Relaxed structures: Au3Ba on amorphous ZrO2

The learned potential PET-MAD made the oxide and the electrode by melting and quenching. DFT then relaxed the atoms toward forces of 0.1 eV/Å.

A periodic stack of oxide and electrode (Au32Ba10O84Zr42), relaxed in r2SCAN:
168
Lattice="10.5 0 0 0 10.5 0 0 0 26.5406" pbc="T T T"
O 0.131 8.616 0.059
Zr 6.909 8.643 0.081
Zr 4.385 0.185 0.413
Zr 8.198 2.096 0.547
Zr 3.893 3.543 0.736
O 0.3 5.502 0.687
O 7.541 0.138 0.84
O 6.101 6.749 0.89
O 2.443 0.012 1.208
O 7.454 4.026 1.341
Zr 9.863 7.087 1.296
O 2.031 2.892 1.382
O 5.216 9.078 1.362
O 9.939 2.932 1.49
O 2.789 7.587 1.519
O 4.857 1.741 1.782
O 8.216 8.382 1.805
O 10.487 0.334 1.857
O 4.189 4.973 2.126
Zr 4.555 7.218 2.251
Zr 1.9 9.093 2.566
Zr 8.544 10.185 2.598
O 7.922 1.852 2.711
Zr 1.095 1.986 2.888
O 0.228 8.034 2.927
O 9.134 5.977 3.032
Zr 8.668 3.934 3.066
O 3.599 8.726 3.626
Zr 5.926 1.478 3.668
O 6.862 10.158 3.757
O 1.567 0.179 4.018
O 10.392 3.17 3.974
O 2.664 2.912 4.122
O 5.948 3.455 4.114
Zr 4.013 4.495 4.177
O 5.276 6.434 4.168
O 2.635 5.889 4.507
O 9.349 9.71 4.546
Zr 9.599 7.36 4.602
O 4.312 0.991 4.987
O 8.332 4.126 5.016
Zr 3.756 9.561 5.429
O 7.103 1.493 5.523
O 7.82 7.754 5.466
O 0.852 8.223 5.665
O 10.308 5.874 5.769
Zr 5.861 7.133 5.942
O 5.644 9.219 5.877
Zr 7.615 10.033 5.874
Zr 0.446 10.318 5.869
O 0.764 1.878 6.105
Zr 2.843 2.225 6.143
O 4.357 3.712 6.103
Zr 10.239 3.733 6.051
Zr 6.774 3.472 6.202
Zr 1.825 6.391 6.208
O 3.724 7.534 6.489
O 1.716 4.275 6.587
O 2.446 10.474 6.68
O 6.39 5.454 6.932
O 9.316 10.475 7
O 8.809 3.526 7.426
Au 5.849 1.997 8.378
Ba 4.159 4.912 8.539
Au 6.707 9.053 8.531
Ba 8.316 5.881 8.963
Ba 3.044 9.098 9.076
Ba 8.804 1.373 9.231
Au 1.272 6.325 9.16
Au 3.308 1.938 9.341
Au 1.503 3.715 10.38
Au 1.142 0.846 10.521
Au 5.528 7.39 10.456
Au 5.389 0.298 10.582
Au 5.283 3.145 11.062
Au 10.191 5.232 11.814
Au 10 7.872 11.856
Au 7.673 3.977 11.989
Au 7.28 9.268 12.156
Au 10.209 2.621 12.335
Au 7.535 6.598 12.302
Ba 3.144 5.996 12.424
Au 1.892 9.107 12.421
Au 9.855 10.482 12.433
Au 7.209 1.435 12.596
Au 4.535 9.123 12.675
Ba 3.103 1.704 13.125
Au 5.874 3.097 14.741
Au 0.335 8.147 14.742
Au 9.798 5.593 14.755
Au 6.221 8.082 14.809
Au 8.502 9.577 14.792
Au 6.039 0.392 15.099
Ba 9.117 2.513 15.348
Au 7.203 5.518 15.254
Au 4.585 5.968 15.347
Au 1.867 5.983 15.398
Au 3.263 3.696 15.744
Ba 3.261 8.981 16.069
Au 0.033 10.345 16.439
Au 2.037 1.526 16.483
Au 7.743 0.179 17.378
Ba 8.887 7.544 17.553
Ba 5.046 2.152 18.048
O 0.827 3.567 19.645
O 2.172 6.613 19.639
O 5.503 3.873 20.03
O 9.688 6.499 20.038
O 8.001 8.712 19.979
O 3.691 9.461 20.032
Zr 7.848 0.177 20.1
O 8.321 2.362 20.177
O 5.955 0.769 20.392
Zr 0.771 5.369 20.423
O 10.104 0.323 20.465
O 3.464 2.238 20.732
Zr 10.211 2.401 20.803
Zr 3.304 7.691 20.83
Zr 7.085 3.711 21.17
Zr 4.204 0.451 21.318
Zr 3.892 4.08 21.4
O 4.586 6.228 21.395
Zr 8.495 7.386 21.43
O 7.46 5.566 21.677
O 9.845 4.154 21.759
O 2.114 5.143 21.966
O 1.834 8.367 22.074
Zr 0.523 10.071 22.123
O 6.719 7.946 22.328
O 7.538 0.128 22.547
O 2.357 0.474 22.528
O 9.605 8.73 22.498
O 5.524 4.064 22.589
O 4.343 9.079 22.711
O 10.216 1.465 22.773
O 7.761 2.864 23.059
Zr 5.806 6.364 23.166
O 4.959 1.189 23.269
O 9.214 6.498 23.403
O 3.323 3.446 23.487
Zr 6.194 9.502 23.636
Zr 9.028 4.535 23.699
O 3.773 6.685 23.94
Zr 8.605 1.048 23.989
Zr 2.688 8.505 23.981
Zr 2.246 5.274 24.133
Zr 2.903 1.559 24.173
Zr 5.747 2.935 24.341
O 7.019 5.061 24.335
O 0.596 9.732 24.28
O 0.462 4.348 24.365
O 1.265 7.109 24.476
Zr 9.775 8.058 24.601
O 6.154 7.648 24.781
O 8.186 9.446 24.813
O 7.128 1.862 25.295
O 2.94 10.085 25.3
O 1.468 1.876 25.483
O 5.662 10.01 25.542
O 4.263 1.967 25.728
O 8.896 3.881 25.719
O 9.594 1.145 25.844
O 5.389 4.203 25.983
O 2.586 4.478 25.968
O 8.528 6.966 26.147
Zr 0.808 0.066 26.312
Zr 0.552 3.736 26.426
Zr 7.105 5.328 26.388

A periodic stack of oxide and electrode (Au32Ba10O84Zr42), relaxed in r2SCAN:
168
Lattice="10.5 0 0 0 10.5 0 0 0 25.9126" pbc="T T T"
Zr 7.794 9.281 0.013
O 4.247 10.157 0.025
O 3.575 3.058 0.053
Zr 1.355 5.436 0.074
Zr 3.247 8.457 0.116
Zr 7.5 2.508 0.248
O 0.234 0.765 0.366
Zr 1.677 2.215 0.749
O 4.366 6.704 0.735
O 5.649 1.64 0.786
O 8.111 0.627 0.919
O 6.142 4.284 1.037
O 7.511 6.697 1.204
O 1.891 7.167 1.204
O 6.253 9.043 1.329
O 10.219 5.864 1.465
O 1.633 4.065 1.644
Zr 4.567 3.314 1.847
O 9 8.901 1.811
O 3.192 1.244 1.912
Zr 8.448 5.083 2.038
Zr 5.054 0.078 2.122
O 8.488 2.944 2.073
Zr 9.71 0.425 2.175
O 3.611 8.986 2.35
O 0.776 1.718 2.637
Zr 0.117 7.543 2.565
Zr 3.658 6.881 2.901
Zr 7.194 8.073 2.933
O 0.745 9.541 2.887
O 3.685 4.778 3.007
O 5.713 6.713 3.103
O 5.255 2.07 3.271
O 8.882 6.885 3.467
Zr 2.148 0.453 3.576
O 6.384 9.925 3.606
O 1.605 6.585 3.73
Zr 1.611 4.186 3.849
O 7.255 4.51 3.815
O 10.062 4.095 3.889
O 9.086 0.934 4.069
O 2.61 2.537 4.313
Zr 8.54 2.931 4.311
O 3.861 0.162 4.741
O 3.931 6.799 4.941
Zr 6 5.756 4.974
O 6.851 7.853 5.122
Zr 4.526 2.342 5.26
O 1.235 0.207 5.433
Zr 6.369 10.032 5.643
O 6.426 1.546 5.759
O 5.142 4.168 5.846
O 1.807 4.821 5.818
Zr 1.939 6.821 5.84
O 10.498 7.406 5.883
Zr 9.844 0.538 6.128
O 9.23 2.427 6.214
O 8.381 9.66 6.172
O 7.548 5.654 6.309
Zr 8.563 7.42 6.274
Zr 2.982 10.296 6.748
O 3.541 1.782 6.921
O 2.643 8.295 6.994
O 4.999 9.723 7
Ba 7.016 3.471 7.851
Ba 1.737 3.233 8.141
Au 0.608 0.052 8.552
Au 8.198 7.801 8.903
Ba 4.765 7.947 8.862
Au 1.812 6.051 9.735
Au 3.06 0.301 9.904
Au 9.568 5.465 9.857
Au 8.718 0.014 10.04
Au 4.24 4.903 10.18
Au 6.843 5.673 10.444
Au 8.888 2.748 10.529
Au 10.468 8.246 10.546
Au 6.099 2.976 11.225
Au 2.593 8.357 11.369
Au 3.349 2.59 11.473
Au 7.702 8.225 11.574
Au 5.093 7.302 12.162
Ba 0.621 0.639 12.313
Ba 5.251 0.045 12.793
Ba 0.628 5.607 12.768
Au 7.873 4.452 12.987
Au 8.096 1.812 13.353
Au 8.367 9.611 13.846
Au 7.8 6.927 14.07
Au 3.06 7.886 14.11
Au 2.889 2.586 14.249
Au 3.447 5.213 14.276
Au 2.545 10.425 14.892
Au 0.411 8.559 15.37
Au 0.198 3.353 15.47
Au 10.204 0.687 15.578
Au 5.417 6.784 15.607
Au 7.147 0.676 15.828
Au 10.182 5.981 15.814
Au 4.483 1.338 16.309
Ba 7.543 3.819 16.273
Au 4.415 4.165 16.744
Au 4.914 9.165 17.055
Ba 8.109 8.423 17.201
Ba 2.445 6.748 17.425
Ba 1.898 2.186 17.96
Zr 5.948 1.041 18.696
O 7.205 2.673 18.838
O 7.568 10.368 18.998
O 4.539 6.433 19.186
O 2.283 4.484 19.324
O 4.416 2.359 19.672
Zr 4.299 4.51 19.663
O 0.936 6.848 19.821
O 7.225 7.865 19.858
O 10.321 2.875 20.01
Zr 5.099 8.168 20.009
O 10.402 9.916 19.96
O 5.02 10.266 20.144
O 8.99 5.106 20.244
Zr 0.59 4.902 20.434
Zr 8.19 3.142 20.477
Zr 8.469 9.636 20.593
O 2.271 0.01 20.759
O 6.404 4.695 20.826
Zr 1.299 8.542 20.933
O 3.331 7.991 21.118
Zr 0.516 1.167 21.18
Zr 3.93 1.159 21.343
O 8.812 1.193 21.329
Zr 7.686 6.399 21.264
O 2.181 2.432 21.401
O 9.291 7.83 21.454
O 6.193 2.004 21.648
O 3.903 4.899 21.711
O 5.771 7.455 21.936
O 7.296 9.81 22.256
O 0.518 4.431 22.404
O 0.371 9.653 22.525
O 8.003 3.53 22.566
O 1.381 7.189 22.563
Zr 5.658 3.864 22.678
Zr 3.375 6.573 22.806
O 4.502 0.103 23.086
Zr 7.515 1.305 23.075
O 0.421 1.743 23.097
O 3.988 2.654 23.11
O 8.552 6.082 23.094
Zr 1.988 3.22 23.371
Zr 10.033 7.59 23.423
Zr 5.753 8.976 23.405
Zr 9.369 4.256 24.017
O 5.59 5.361 23.962
O 2.56 5.274 24.229
O 4.082 7.882 24.163
O 6.21 2.565 24.32
Zr 0.613 0.06 24.402
O 6.713 0.007 24.603
O 8.75 2.101 24.564
O 2.307 1.345 24.709
O 10.425 6.084 24.737
O 9.43 9.116 24.669
O 6.763 7.851 24.789
Zr 4.489 1.403 24.875
O 1.662 8.974 24.976
O 0.703 3.56 25.117
O 8.328 4.463 25.731
Zr 6.047 6.097 25.787

A periodic stack of oxide and electrode (Au32Ba10O84Zr42), relaxed in r2SCAN:
168
Lattice="10.5 0 0 0 10.5 0 0 0 26.9638" pbc="T T T"
Zr 8.795 8.675 0.275
Zr 6.866 5.234 0.411
O 8.331 2.051 0.522
O 1.224 2.447 0.539
Zr 9.943 3.729 0.493
O 4.696 9.011 0.662
O 2.4 7.788 0.845
Zr 6.192 1.837 0.966
O 10.438 10.275 0.984
O 7.37 7.446 1.147
O 0.802 4.88 1.352
O 5.151 6.007 1.356
O 9.947 7.55 1.455
O 7.702 9.98 1.521
O 3.281 3.732 1.636
O 6.187 3.714 1.784
O 8.459 4.932 1.815
Zr 2.754 9.538 1.873
O 5.046 0.595 2.16
Zr 9.207 0.827 2.223
Zr 1.296 6.657 2.173
O 9.959 2.724 2.427
Zr 6.045 8.941 2.357
Zr 1.783 2.826 2.673
O 2.15 0.815 3
Zr 4.53 4.714 2.96
Zr 8.605 6.819 2.963
O 7.424 1.669 3.05
O 3.056 6.234 3.078
O 1.546 8.714 3.317
O 4.16 8.917 3.29
Zr 7.856 3.672 3.394
O 6.63 7.414 3.624
O 0.086 6.384 3.746
O 3.793 2.774 3.958
O 9.537 0.369 4.14
Zr 4.392 0.798 4.144
O 6.081 4.004 4.21
O 6.405 9.982 4.197
O 1.196 3.681 4.308
O 8.405 5.327 4.467
O 8.92 8.142 4.455
Zr 3.6 7.362 4.846
Zr 1.092 10.283 4.878
O 4.36 5.486 4.99
Zr 7.627 0.909 5.096
O 8.335 2.865 5.364
O 3.127 10.348 5.389
O 5.611 1.637 5.627
Zr 10.398 7.088 5.617
Zr 7.123 8.2 5.58
Zr 4.923 3.724 5.944
O 2.003 7.041 5.921
O 0.79 1.374 6.103
O 5.16 8.029 6.054
Zr 1.139 3.339 6.223
O 0.303 9.04 6.17
Zr 8.337 4.693 6.481
O 10.475 5.115 6.511
O 7.635 9.989 6.524
O 8.325 6.833 6.646
O 3.015 3.747 6.658
O 6.387 4.653 6.973
Ba 4.744 10.323 7.716
Ba 9.857 0.101 8.152
Ba 1.95 5.834 8.537
Au 9.361 3.565 8.986
Au 1.499 2.712 9.309
Au 6.955 2.374 9.374
Au 4.277 2.758 9.427
Ba 6.455 5.901 9.403
Au 3.645 8.228 9.949
Au 0.813 8.332 10.253
Au 8.518 8.495 10.439
Au 9.622 5.9 10.626
Au 6.033 9.612 10.779
Au 3.525 0.326 11.068
Au 3.797 4.955 11.114
Au 0.741 0.613 11.234
Au 8.418 0.786 11.217
Au 1.498 6.235 12.124
Au 7.444 5.623 12.578
Ba 5.6 2.565 12.662
Ba 10.143 3.387 12.76
Ba 4.588 7.609 13.02
Au 2.328 1.374 13.352
Au 7.109 10.172 13.373
Au 2.778 4.179 13.543
Ba 10.332 8.965 13.545
Au 2.742 9.891 15.414
Au 6.897 5.556 15.473
Au 7.575 8.38 15.568
Au 8.478 0.69 15.697
Au 9.624 6.297 15.712
Au 1.886 7.158 15.722
Au 5.544 0.065 15.76
Au 0.719 1.536 15.801
Au 3.511 2.276 15.8
Au 6.264 2.809 15.905
Au 9.037 3.469 15.879
Au 1.226 4.372 15.889
Au 4.152 5.089 15.899
Au 4.75 7.858 16.114
Ba 7.879 6.883 18.453
Ba 2.796 10.402 18.496
O 2.453 7.914 19.678
O 0.363 10.006 19.775
O 1.099 4.096 20.18
O 7.816 5.092 20.374
O 10.07 6.651 20.357
O 6.068 7.464 20.505
O 4.555 9.719 20.508
O 4.237 5.474 20.719
Zr 0.742 8.226 20.684
O 7.864 0.167 20.857
O 3.374 1.931 20.861
Zr 2.89 3.874 20.893
Zr 9.759 4.604 20.868
O 8.95 2.574 21.011
Zr 3.854 7.594 21.047
Zr 9.927 0.621 21.198
Zr 6.438 9.34 21.428
Zr 6.258 5.542 21.542
O 2.34 9.411 21.869
Zr 3.777 0.37 22.078
Zr 7.304 1.989 22.105
O 5.961 3.582 22.125
O 10.155 9.296 22.129
O 0.745 1.652 22.305
O 5.767 0.645 22.405
O 2.372 6.937 22.43
O 4.88 8.482 22.711
O 2.33 4.02 22.767
O 9.879 4.545 22.836
O 7.478 8.705 23.1
O 4.889 5.839 23.338
O 8.642 0.749 23.384
O 7.478 5.766 23.53
Zr 0.742 3.008 23.773
Zr 2.044 8.65 23.755
O 7.486 2.873 23.934
O 0.141 7.512 23.959
Zr 9.288 9.229 24.011
Zr 6.118 7.477 24.054
O 3.514 10.316 24.135
Zr 2.904 5.509 24.175
Zr 5.995 4.252 24.354
Zr 9.514 5.889 24.467
O 0.765 9.973 24.627
O 4.098 3.756 24.717
O 0.905 4.88 24.855
O 3.135 7.479 24.944
O 1.992 2.113 25.079
Zr 8.058 1.589 25.372
O 8.538 7.742 25.399
O 9.982 2.428 25.485
O 5.895 6.104 25.735
O 9.076 10.303 25.822
Zr 4.412 10.4 25.958
O 6.382 0.627 26.097
Zr 0.746 0.705 26.233
O 6.561 3.511 26.232
O 8.876 5.056 26.227
O 3.132 5.343 26.309
Zr 3.015 3.299 26.522
Zr 4.154 7.085 26.802
O 4.383 1.882 26.858
O 2.541 10.421 26.901
